Relaxed crystal structures

CrCoIrPdPtZn3 (P4/nmm), relaxed in r2SCAN:
{"group": "P4/nmm", "origin": 2, "cell": {"a": 3.999, "c": 13.656}, "sites": [["Cr", "2a", 0.75, 0.25, 0], ["Co", "2c", 0.25, 0.25, 0.1156], ["Ir", "2c", 0.25, 0.25, 0.8898], ["Pd", "2b", 0.75, 0.25, 0.5], ["Pt", "2c", 0.25, 0.25, 0.3548], ["Zn", "2c", 0.25, 0.25, 0.6239], ["Zn", "4f", 0.75, 0.25, 0.2347]]}

CrCoIrPdPtZn3 (P4/nmm), relaxed in r2SCAN:
{"group": "P4/nmm", "origin": 2, "cell": {"a": 4.25, "c": 11.938}, "sites": [["Cr", "2a", 0.75, 0.25, 0], ["Co", "2c", 0.25, 0.25, 0.1228], ["Ir", "2c", 0.25, 0.25, 0.8864], ["Zn", "2b", 0.75, 0.25, 0.5], ["Pt", "2c", 0.25, 0.25, 0.371], ["Pd", "2c", 0.25, 0.25, 0.6286], ["Zn", "4f", 0.75, 0.25, 0.2409]]}

CrCoIrPdPtZn3 (P-4m2), relaxed in r2SCAN:
{"group": "P-4m2", "cell": {"a": 4.211, "c": 12.214}, "sites": [["Ir", "1a", 0, 0, 0], ["Ir", "1b", 0.5, 0.5, 0], ["Cr", "2g", 0, 0.5, 0.1231], ["Zn", "2g", 0, 0.5, 0.8721], ["Co", "2e", 0, 0, 0.2489], ["Pt", "2f", 0.5, 0.5, 0.2499], ["Pd", "1c", 0.5, 0.5, 0.5], ["Pd", "1d", 0, 0, 0.5], ["Zn", "2g", 0, 0.5, 0.3712], ["Zn", "2g", 0, 0.5, 0.6283]]}

CrCoIrPdPtZn3 (P4mm), relaxed in r2SCAN:
{"group": "P4mm", "cell": {"a": 2.923, "c": 12.452}, "sites": [["Cr", "1a", 0, 0, 0], ["Ir", "1b", 0.5, 0.5, 0.1212], ["Zn", "1a", 0, 0, 0.254], ["Pd", "1b", 0.5, 0.5, 0.384], ["Zn", "1a", 0, 0, 0.5136], ["Pt", "1b", 0.5, 0.5, 0.6442], ["Zn", "1a", 0, 0, 0.7783], ["Co", "1b", 0.5, 0.5, 0.8907]]}

CrCoIrPdPtZn3 (P4/nmm), relaxed in r2SCAN:
{"group": "P4/nmm", "origin": 2, "cell": {"a": 2.871, "c": 26.318}, "sites": [["Co", "2c", 0.25, 0.25, 0.0244], ["Cr", "2c", 0.75, 0.75, 0.0839], ["Ir", "2c", 0.25, 0.25, 0.1414], ["Zn", "2c", 0.75, 0.75, 0.2075], ["Pd", "2c", 0.25, 0.25, 0.2713], ["Zn", "2c", 0.75, 0.75, 0.3351], ["Pt", "2c", 0.25, 0.25, 0.4007], ["Zn", "2c", 0.75, 0.75, 0.465]]}

CrCoIrPdPtZn3 (P4mm), relaxed in r2SCAN:
{"group": "P4mm", "cell": {"a": 2.913, "c": 12.777}, "sites": [["Cr", "1a", 0, 0, 0], ["Pt", "1b", 0.5, 0.5, 0.1358], ["Zn", "1a", 0, 0, 0.2665], ["Pd", "1b", 0.5, 0.5, 0.3936], ["Zn", "1a", 0, 0, 0.5221], ["Ir", "1b", 0.5, 0.5, 0.6451], ["Zn", "1a", 0, 0, 0.7684], ["Co", "1b", 0.5, 0.5, 0.8826]]}

CrCoIrPdPtZn3 (P4/nmm), relaxed in r2SCAN:
{"group": "P4/nmm", "origin": 2, "cell": {"a": 3.989, "c": 27.185}, "sites": [["Cr", "2c", 0.25, 0.25, 0.127], ["Zn", "2c", 0.25, 0.25, 0.8723], ["Cr", "2c", 0.25, 0.25, -0.0016], ["Ir", "4f", 0.75, 0.25, 0.0639], ["Co", "4f", 0.75, 0.25, 0.1858], ["Zn", "2c", 0.25, 0.25, 0.2443], ["Zn", "2c", 0.25, 0.25, 0.7559], ["Pt", "4f", 0.75, 0.25, 0.308], ["Zn", "2c", 0.25, 0.25, 0.3727], ["Zn", "2c", 0.25, 0.25, 0.6275], ["Pd", "4f", 0.75, 0.25, 0.4366], ["Zn", "2c", 0.25, 0.25, 0.5001]]}

CrCoIrPdPtZn3 (P4/nmm), relaxed in r2SCAN:
{"group": "P4/nmm", "origin": 2, "cell": {"a": 4.103, "c": 25.212}, "sites": [["Cr", "2c", 0.25, 0.25, 0.1107], ["Zn", "2c", 0.25, 0.25, 0.8927], ["Cr", "2c", 0.25, 0.25, 0.0003], ["Co", "4f", 0.75, 0.25, 0.0526], ["Ir", "4f", 0.75, 0.25, 0.1694], ["Zn", "2c", 0.25, 0.25, 0.2353], ["Zn", "2c", 0.25, 0.25, 0.7656], ["Pd", "4f", 0.75, 0.25, 0.3], ["Zn", "2c", 0.25, 0.25, 0.3661], ["Zn", "2c", 0.25, 0.25, 0.6345], ["Pt", "4f", 0.75, 0.25, 0.4323], ["Zn", "2c", 0.25, 0.25, 0.5002]]}

CrCoIrPdPtZn3 (P4mm), relaxed in r2SCAN:
{"group": "P4mm", "cell": {"a": 4.112, "c": 25.334}, "sites": [["Pt", "2c", 0.5, 0, 0], ["Cr", "1a", 0, 0, 0.0689], ["Zn", "1b", 0.5, 0.5, 0.0662], ["Ir", "2c", 0.5, 0, 0.1315], ["Zn", "1a", 0, 0, 0.1957], ["Cr", "1b", 0.5, 0.5, 0.1938], ["Co", "2c", 0.5, 0, 0.2501], ["Cr", "1a", 0, 0, 0.3065], ["Zn", "1b", 0.5, 0.5, 0.3043], ["Ir", "2c", 0.5, 0, 0.3679], ["Zn", "1a", 0, 0, 0.4316], ["Cr", "1b", 0.5, 0.5, 0.43], ["Co", "2c", 0.5, 0, 0.4855], ["Zn", "1a", 0, 0, 0.5414], ["Zn", "1b", 0.5, 0.5, 0.5409], ["Pd", "2c", 0.5, 0, 0.606], ["Zn", "1a", 0, 0, 0.6706], ["Zn", "1b", 0.5, 0.5, 0.6709], ["Pt", "2c", 0.5, 0, 0.7364], ["Zn", "1a", 0, 0, 0.8027], ["Zn", "1b", 0.5, 0.5, 0.8031], ["Pd", "2c", 0.5, 0, 0.8683], ["Zn", "1a", 0, 0, 0.9334], ["Zn", "1b", 0.5, 0.5, 0.9339]]}

CrCoIrPdPtZn3 (P4mm), relaxed in r2SCAN:
{"group": "P4mm", "cell": {"a": 3.942, "c": 69.699}, "sites": [["Ir", "1a", 0, 0, 0], ["Ir", "1b", 0.5, 0.5, 0], ["Cr", "2c", 0.5, 0, 0.0246], ["Ir", "1a", 0, 0, 0.0503], ["Ir", "1b", 0.5, 0.5, 0.0504], ["Cr", "2c", 0.5, 0, 0.0762], ["Ir", "1a", 0, 0, 0.1019], ["Ir", "1b", 0.5, 0.5, 0.1019], ["Cr", "2c", 0.5, 0, 0.1277], ["Ir", "1a", 0, 0, 0.1533], ["Ir", "1b", 0.5, 0.5, 0.1533], ["Cr", "2c", 0.5, 0, 0.1792], ["Ir", "1a", 0, 0, 0.2052], ["Ir", "1b", 0.5, 0.5, 0.2052], ["Cr", "2c", 0.5, 0, 0.2304], ["Co", "1a", 0, 0, 0.2545], ["Co", "1b", 0.5, 0.5, 0.2544], ["Co", "2c", 0.5, 0, 0.2737], ["Co", "1a", 0, 0, 0.2941], ["Co", "1b", 0.5, 0.5, 0.2941], ["Co", "2c", 0.5, 0, 0.3146], ["Co", "1a", 0, 0, 0.3337], ["Co", "1b", 0.5, 0.5, 0.3338], ["Zn", "2c", 0.5, 0, 0.3568], ["Pd", "1a", 0, 0, 0.3818], ["Pd", "1b", 0.5, 0.5, 0.3818], ["Zn", "2c", 0.5, 0, 0.4071], ["Pt", "1a", 0, 0, 0.4328], ["Pt", "1b", 0.5, 0.5, 0.4328], ["Zn", "2c", 0.5, 0, 0.4583], ["Pd", "1a", 0, 0, 0.4836], ["Pd", "1b", 0.5, 0.5, 0.4836], ["Zn", "2c", 0.5, 0, 0.5089], ["Pt", "1a", 0, 0, 0.5345], ["Pt", "1b", 0.5, 0.5, 0.5344], ["Zn", "2c", 0.5, 0, 0.56], ["Pd", "1a", 0, 0, 0.5856], ["Pd", "1b", 0.5, 0.5, 0.5851], ["Zn", "2c", 0.5, 0, 0.6105], ["Pt", "1a", 0, 0, 0.6366], ["Zn", "1b", 0.5, 0.5, 0.6374], ["Zn", "2c", 0.5, 0, 0.6634], ["Zn", "1a", 0, 0, 0.6901], ["Pt", "1b", 0.5, 0.5, 0.6896], ["Zn", "2c", 0.5, 0, 0.7165], ["Pt", "1a", 0, 0, 0.7433], ["Zn", "1b", 0.5, 0.5, 0.7429], ["Zn", "2c", 0.5, 0, 0.7696], ["Zn", "1a", 0, 0, 0.7956], ["Pt", "1b", 0.5, 0.5, 0.7964], ["Zn", "2c", 0.5, 0, 0.8225], ["Pd", "1a", 0, 0, 0.8478], ["Pd", "1b", 0.5, 0.5, 0.8473], ["Zn", "2c", 0.5, 0, 0.873], ["Pt", "1a", 0, 0, 0.8985], ["Pt", "1b", 0.5, 0.5, 0.8985], ["Zn", "2c", 0.5, 0, 0.9241], ["Pd", "1a", 0, 0, 0.9492], ["Pd", "1b", 0.5, 0.5, 0.9492], ["Zn", "2c", 0.5, 0, 0.9745]]}

CrCoIrPdPtZn3 (P4mm), relaxed in r2SCAN:
{"group": "P4mm", "cell": {"a": 3.963, "c": 68.907}, "sites": [["Ir", "1a", 0, 0, 0], ["Ir", "1b", 0.5, 0.5, 0], ["Cr", "2c", 0.5, 0, 0.025], ["Ir", "1a", 0, 0, 0.051], ["Ir", "1b", 0.5, 0.5, 0.051], ["Cr", "2c", 0.5, 0, 0.0768], ["Ir", "1a", 0, 0, 0.1046], ["Ir", "1b", 0.5, 0.5, 0.1046], ["Cr", "2c", 0.5, 0, 0.1277], ["Co", "1a", 0, 0, 0.1502], ["Co", "1b", 0.5, 0.5, 0.1502], ["Co", "2c", 0.5, 0, 0.1704], ["Co", "1a", 0, 0, 0.1906], ["Co", "1b", 0.5, 0.5, 0.1906], ["Co", "2c", 0.5, 0, 0.2108], ["Co", "1a", 0, 0, 0.231], ["Co", "1b", 0.5, 0.5, 0.231], ["Cr", "2c", 0.5, 0, 0.2534], ["Ir", "1a", 0, 0, 0.2765], ["Ir", "1b", 0.5, 0.5, 0.2765], ["Cr", "2c", 0.5, 0, 0.3045], ["Ir", "1a", 0, 0, 0.3291], ["Ir", "1b", 0.5, 0.5, 0.3292], ["Zn", "2c", 0.5, 0, 0.3547], ["Pd", "1a", 0, 0, 0.3802], ["Pd", "1b", 0.5, 0.5, 0.3802], ["Zn", "2c", 0.5, 0, 0.4054], ["Pt", "1a", 0, 0, 0.4311], ["Pt", "1b", 0.5, 0.5, 0.4311], ["Zn", "2c", 0.5, 0, 0.4568], ["Pd", "1a", 0, 0, 0.4822], ["Pd", "1b", 0.5, 0.5, 0.4822], ["Zn", "2c", 0.5, 0, 0.5076], ["Pt", "1a", 0, 0, 0.5333], ["Pt", "1b", 0.5, 0.5, 0.5332], ["Zn", "2c", 0.5, 0, 0.5589], ["Pd", "1a", 0, 0, 0.5846], ["Pd", "1b", 0.5, 0.5, 0.5842], ["Zn", "2c", 0.5, 0, 0.6096], ["Pt", "1a", 0, 0, 0.6357], ["Zn", "1b", 0.5, 0.5, 0.6365], ["Zn", "2c", 0.5, 0, 0.6626], ["Zn", "1a", 0, 0, 0.6894], ["Pt", "1b", 0.5, 0.5, 0.6888], ["Zn", "2c", 0.5, 0, 0.7157], ["Pt", "1a", 0, 0, 0.7426], ["Zn", "1b", 0.5, 0.5, 0.7421], ["Zn", "2c", 0.5, 0, 0.7689], ["Zn", "1a", 0, 0, 0.7949], ["Pt", "1b", 0.5, 0.5, 0.7957], ["Zn", "2c", 0.5, 0, 0.8219], ["Pd", "1a", 0, 0, 0.8473], ["Pd", "1b", 0.5, 0.5, 0.8468], ["Zn", "2c", 0.5, 0, 0.8726], ["Pt", "1a", 0, 0, 0.8982], ["Pt", "1b", 0.5, 0.5, 0.8982], ["Zn", "2c", 0.5, 0, 0.9239], ["Pd", "1a", 0, 0, 0.9491], ["Pd", "1b", 0.5, 0.5, 0.9491], ["Zn", "2c", 0.5, 0, 0.9745]]}

CrCoIrPdPtZn3 (Pmma), relaxed in r2SCAN:
{"group": "Pmma", "cell": {"a": 5.825, "b": 2.9, "c": 25.285}, "sites": [["Cr", "4i", 0.0239, 0, 0.1185], ["Co", "2f", 0.25, 0.5, 0.0591], ["Co", "2f", 0.25, 0.5, 0.1771], ["Ir", "2f", 0.25, 0.5, 0.8257], ["Ir", "2f", 0.25, 0.5, 0.936], ["Pd", "2f", 0.25, 0.5, 0.4327], ["Pd", "2f", 0.25, 0.5, 0.6996], ["Pt", "2f", 0.25, 0.5, 0.3046], ["Pt", "2f", 0.25, 0.5, 0.5653], ["Zn", "2a", 0, 0, 0], ["Zn", "2c", 0, 0, 0.5], ["Zn", "4i", 0.0062, 0, 0.6321], ["Zn", "4i", 0.0078, 0, 0.2371]]}
